Relaxed surfaces of Tb3IrTe2 (C2/m)

Miller indices refer to the conventional cell with roughly a = 7.3 Å, b = 12.6 Å, c = 7.6 Å, beta = 109.1°. A slab's termination, or an adsorbate's site, needn't be the most stable one. Unless it was free, the lattice is the bulk crystal's, which may come from another functional.

A (10-1) slab (6 Ir, 18 Tb and 12 Te atoms), relaxed in RPBE:
36
Lattice="8.8298 0 0 0 12.8743 0 0 0 22.0263" pbc="T T F"
Te 6.703 6.437 7.498
Te 2.327 2.047 7.707
Te 2.327 10.827 7.707
Te 2.448 6.437 7.77
Tb 4.887 0 8.041
Tb 8.589 0 7.984
Ir 6.744 2.152 8.035
Tb 4.732 4.021 8.008
Tb 4.732 8.853 8.008
Ir 6.744 10.722 8.035
Tb 0.01 4.161 8.277
Tb 0.01 8.713 8.277
Tb 6.78 2.35 10.795
Tb 6.78 10.524 10.795
Te 0 0 11.013
Te 4.415 0 11.013
Ir 0 4.307 11.013
Te 4.415 4.43 11.013
Tb 1.827 6.437 10.977
Tb 7.003 6.437 11.049
Te 4.415 8.444 11.013
Ir 0 8.568 11.013
Tb 2.05 2.35 11.231
Tb 2.05 10.524 11.231
Tb 8.82 4.161 13.75
Tb 8.82 8.713 13.75
Tb 0.241 0 14.042
Tb 3.943 0 13.985
Ir 2.086 2.152 13.991
Tb 4.097 4.021 14.019
Tb 4.097 8.853 14.019
Ir 2.086 10.722 13.991
Te 6.503 2.047 14.32
Te 6.382 6.437 14.257
Te 6.503 10.827 14.32
Te 2.127 6.437 14.529

A (10-1) slab with N added as an adsorbate (6 Ir, 1 N, 18 Tb and 12 Te atoms), relaxed in RPBE with the first 22 atoms held:
37
Lattice="8.8298 0 0 0 12.8743 0 0 0 22.0263" pbc="T T F"
Te 6.703 6.437 6.248
Te 2.327 2.047 6.457
Te 2.448 6.437 6.52
Te 2.327 10.827 6.457
Tb 8.589 0 6.734
Tb 4.887 0 6.791
Ir 6.744 2.152 6.785
Tb 4.732 4.021 6.758
Tb 4.732 8.853 6.758
Ir 6.744 10.722 6.785
Tb 0.01 4.161 7.027
Tb 0.01 8.713 7.027
Tb 6.78 2.35 9.545
Tb 6.78 10.524 9.545
Tb 1.827 6.437 9.727
Te 0 0 9.763
Te 4.415 0 9.763
Ir 0 4.307 9.763
Te 4.415 4.43 9.763
Tb 7.003 6.437 9.799
Te 4.415 8.444 9.763
Ir 0 8.568 9.763
Tb 2.06 2.377 9.944
Tb 2.06 10.497 9.945
Tb 0.127 4.108 12.52
Tb 0.127 8.765 12.52
Ir 2.109 2.059 12.659
Ir 2.109 10.814 12.659
Tb 4.188 0 12.814
Tb 4.006 4.03 12.782
Tb 4.006 8.843 12.782
Tb 8.793 -0.001 12.864
Te 6.431 6.437 12.92
Te 6.499 2.177 13.216
Te 6.499 10.696 13.217
N 2.067 -0.001 13.389
Te 2.12 6.437 13.372

A (10-1) slab with N added as an adsorbate (6 Ir, 1 N, 18 Tb and 12 Te atoms), relaxed in RPBE with the first 22 atoms held:
37
Lattice="8.8298 0 0 0 12.8743 0 0 0 22.0263" pbc="T T F"
Te 6.703 6.437 6.248
Te 2.327 2.047 6.457
Te 2.448 6.437 6.52
Te 2.327 10.827 6.457
Tb 8.589 0 6.734
Tb 4.887 0 6.791
Ir 6.744 2.152 6.785
Tb 4.732 4.021 6.758
Tb 4.732 8.853 6.758
Ir 6.744 10.722 6.785
Tb 0.01 4.161 7.027
Tb 0.01 8.713 7.027
Tb 6.78 2.35 9.545
Tb 6.78 10.524 9.545
Tb 1.827 6.437 9.727
Te 0 0 9.763
Te 4.415 0 9.763
Ir 0 4.307 9.763
Te 4.415 4.43 9.763
Tb 7.003 6.437 9.799
Te 4.415 8.444 9.763
Ir 0 8.568 9.763
Tb 2.054 2.347 9.988
Tb 2.042 10.529 10.208
N 2.152 9.815 12.394
Tb 0.123 4.163 12.52
Tb 0.153 8.723 12.515
Ir 2.12 2.036 12.699
Tb 4.309 0.265 12.77
Tb 8.692 0.257 12.813
Tb 3.991 4.106 12.801
Tb 4.039 8.777 12.798
Te 6.443 6.453 12.944
Ir 2.083 11.752 12.996
Te 6.504 10.773 13.062
Te 6.481 2.388 13.557
Te 2.12 6.453 13.554

A (131) slab (6 Ir, 18 Tb and 12 Te atoms), relaxed in RPBE:
36
Lattice="9.8344 0 0 4.2686 11.6126 0 0 0 22.043" pbc="T T F"
Te 8.974 6.73 7.503
Te 6.817 0.908 7.711
Te 4.946 4.72 7.751
Te 12.827 8.642 7.767
Tb 0.201 0.008 7.984
Tb 11.759 5.339 8.019
Tb 9.704 9.768 8
Tb 3.536 1.707 8.078
Ir 10.776 2.801 8.074
Ir 7.069 10.584 8.052
Tb 8.035 3.749 8.31
Tb 6.03 7.858 8.282
Tb 10.612 3.009 10.846
Tb 7.159 10.369 10.811
Te 0 0 11.022
Ir 7.942 3.917 11.036
Tb 5.363 4.972 11.021
Te 2.134 5.806 11.022
Tb 8.74 6.64 11.022
Ir 6.161 7.695 11.007
Te 10.226 9.655 10.952
Te 3.877 1.958 11.091
Tb 6.944 1.244 11.232
Tb 3.491 8.604 11.197
Tb 6.068 7.864 13.733
Tb 8.073 3.755 13.761
Ir 7.034 1.028 13.991
Tb 4.399 1.845 14.043
Tb 2.344 6.273 14.024
Ir 3.327 8.812 13.969
Tb 10.567 9.906 13.965
Tb 13.902 11.605 14.059
Te 1.276 2.97 14.276
Te 9.157 6.892 14.292
Te 7.286 10.705 14.332
Te 5.129 4.883 14.54

A (131) slab with N added as an adsorbate (6 Ir, 1 N, 18 Tb and 12 Te atoms), relaxed in RPBE with the first 22 atoms held:
37
Lattice="9.8344 0 0 4.2686 11.6126 0 0 0 22.043" pbc="T T F"
Te 8.974 6.73 6.253
Te 6.817 0.908 6.461
Te 4.946 4.72 6.501
Te 12.827 8.642 6.517
Tb 0.201 0.008 6.734
Tb 9.704 9.768 6.75
Tb 3.536 1.707 6.828
Ir 10.776 2.801 6.824
Tb 11.759 5.339 6.769
Ir 7.069 10.584 6.802
Tb 6.03 7.858 7.032
Tb 8.035 3.749 7.06
Tb 10.612 3.009 9.596
Tb 7.159 10.369 9.561
Te 10.226 9.655 9.702
Te 0 0 9.772
Te 3.877 1.958 9.841
Ir 7.942 3.917 9.786
Tb 5.363 4.972 9.771
Te 2.134 5.806 9.772
Tb 8.74 6.64 9.772
Ir 6.161 7.695 9.757
Tb 6.924 1.263 9.942
Tb 3.497 8.577 9.92
Tb 7.969 3.622 12.52
Tb 5.942 7.847 12.493
Ir 7.054 0.924 12.663
Ir 3.29 8.867 12.656
Tb 4.496 1.864 12.805
Tb 2.405 6.301 12.78
Tb 10.366 9.778 12.79
Tb 0.069 0.075 12.869
Te 1.233 3.017 13.024
Te 9.163 6.825 13.027
Te 7.329 10.682 13.201
Te 5.129 4.874 13.351
N 12.279 10.721 13.369

A (131) slab with N added as an adsorbate (6 Ir, 1 N, 18 Tb and 12 Te atoms), relaxed in RPBE with the first 22 atoms held:
37
Lattice="9.8344 0 0 4.2686 11.6126 0 0 0 22.043" pbc="T T F"
Te 8.974 6.73 6.253
Te 6.817 0.908 6.461
Te 4.946 4.72 6.501
Te 12.827 8.642 6.517
Tb 0.201 0.008 6.734
Tb 9.704 9.768 6.75
Tb 3.536 1.707 6.828
Ir 10.776 2.801 6.824
Tb 11.759 5.339 6.769
Ir 7.069 10.584 6.802
Tb 6.03 7.858 7.032
Tb 8.035 3.749 7.06
Tb 10.612 3.009 9.596
Tb 7.159 10.369 9.561
Te 10.226 9.655 9.702
Te 0 0 9.772
Te 3.877 1.958 9.841
Ir 7.942 3.917 9.786
Tb 5.363 4.972 9.771
Te 2.134 5.806 9.772
Tb 8.74 6.64 9.772
Ir 6.161 7.695 9.757
Tb 6.936 1.22 9.993
Tb 3.498 8.604 10.083
N 3.677 8.006 12.32
Tb 7.945 3.701 12.495
Tb 5.919 7.82 12.49
Ir 7.011 0.878 12.71
Tb 10.044 9.892 12.727
Tb 9.773 0.342 12.836
Tb 4.471 1.894 12.817
Tb 2.392 6.285 12.78
Ir 12.636 9.729 12.903
Te 1.277 3.17 13.058
Te 9.166 6.883 13.055
Te 7.082 10.769 13.211
Te 5.118 4.895 13.442
